Relaxed structures: Fm-3m LaTe(100) on Fm-3m LiF(100)

2 cells of LaTe(100) on 5 of LiF(100), with [010] along [01-3]; the film is strained by −3.0% and −3.0% in the plane and +0.8% along its normal. The learned potential PET-MAD placed the film on the substrate, for up to three pairs of terminations. DFT then relaxed up to 6 Å on each side of the interface, with the rest of the substrate held and the rest of the film rigid, and the same atoms of each slab alone.

The interface (45 F, 8 La, 45 Li and 8 Te atoms), relaxed in r2SCAN+rVV10:
106
Lattice="2.8046 5.6093 0 -5.6093 2.8046 0 0 0 43.2" pbc="T T F"
F -1.398 1.402 7.084
F -4.202 4.207 7.084
F -1.398 4.207 7.084
F 1.407 4.207 7.084
F -1.398 7.011 7.084
Li -2.803 2.803 7.167
Li 0.001 2.803 7.167
Li -2.803 5.607 7.167
Li 0.001 5.607 7.167
Li -2.803 8.412 7.167
Li -1.398 1.404 9.1
F -5.607 2.804 9.111
F -2.802 2.804 9.111
F 0.003 2.804 9.111
Li -4.203 4.209 9.1
Li -1.398 4.209 9.1
Li 1.407 4.209 9.1
F -2.802 5.609 9.111
F 0.003 5.609 9.111
Li -1.398 7.013 9.1
Li 0 0 11.1
F -1.402 1.402 11.1
Li -2.805 2.805 11.1
Li 0 2.805 11.1
F -4.207 4.207 11.1
F -1.402 4.207 11.1
F 1.402 4.207 11.1
Li -2.805 5.609 11.1
Li 0 5.609 11.1
F -1.402 7.012 11.1
F 0 0 13.083
Li -1.402 1.402 13.083
F -2.805 2.805 13.083
F 0 2.805 13.083
Li -4.207 4.207 13.083
Li -1.402 4.207 13.083
Li 1.402 4.207 13.083
F -2.805 5.609 13.083
F 0 5.609 13.083
Li -1.402 7.012 13.083
Li 0 0 15.066
F -1.402 1.402 15.066
Li -2.805 2.805 15.066
Li 0 2.805 15.066
F -4.207 4.207 15.066
F -1.402 4.207 15.066
F 1.402 4.207 15.066
Li -2.805 5.609 15.066
Li 0 5.609 15.066
F -1.402 7.012 15.066
F 0 0 17.049
Li -1.402 1.402 17.049
F -2.805 2.805 17.049
F 0 2.805 17.049
Li -4.207 4.207 17.049
Li -1.402 4.207 17.049
Li 1.402 4.207 17.049
F -2.805 5.609 17.049
F 0 5.609 17.049
Li -1.402 7.012 17.049
F -1.407 1.399 19.037
Li -2.805 2.804 19.043
Li 0 2.807 19.038
F -4.203 4.21 19.038
F -1.406 4.208 19.043
F 1.402 4.206 19.04
Li -2.801 5.613 19.049
Li -0.003 5.606 19.049
F -1.399 7.01 19.043
Li -2.804 8.411 19.037
Li -1.418 1.402 21.012
F -2.804 2.804 21.029
F -0.002 2.82 20.997
Li -4.19 4.205 21.013
Li -1.401 4.211 21.037
Li 1.403 4.206 21.037
Li -1.403 7.007 21.04
F -2.803 8.398 20.995
F -2.779 5.606 21.051
F -0.025 5.61 21.051
Li -0.033 0.024 22.908
F -1.39 1.421 22.929
Li 0.034 2.777 22.912
F -4.218 4.185 22.931
Li -2.803 2.804 23.019
F 1.402 4.206 22.998
Li -2.816 5.597 23.08
Li 0.013 5.62 23.078
F -1.361 4.169 23.191
F -1.443 7.047 23.179
Te -3.574 4.938 26.071
Te 0.751 6.309 26.07
La -0.763 3.566 26.503
La -2.059 7.681 26.507
La -3.492 4.912 29.351
La 0.671 6.334 29.351
Te -0.687 3.507 29.716
Te -2.133 7.739 29.718
Te -3.512 4.921 32.776
Te 0.695 6.324 32.776
La -0.706 3.518 32.986
La -2.109 7.725 32.986
La -3.509 4.927 35.876
La 0.698 6.329 35.876
Te -0.705 3.524 36.361
Te -2.107 7.731 36.361

The strained slab of Fm-3m LaTe(100) alone (8 La and 8 Te atoms), relaxed in r2SCAN+rVV10:
16
Lattice="2.8046 5.6093 0 -5.6093 2.8046 0 0 0 24" pbc="T T F"
Te -3.515 4.94 6.749
Te 0.691 6.342 6.749
La -0.711 3.538 7.329
La -2.113 7.745 7.329
La -3.515 4.94 10.081
La 0.692 6.342 10.081
Te -0.71 3.537 10.507
Te -2.113 7.744 10.507
Te -3.517 4.939 13.53
Te 0.69 6.342 13.53
La -0.711 3.536 13.741
La -2.113 7.743 13.741
La -3.514 4.945 16.631
La 0.693 6.347 16.631
Te -0.71 3.542 17.115
Te -2.112 7.749 17.115
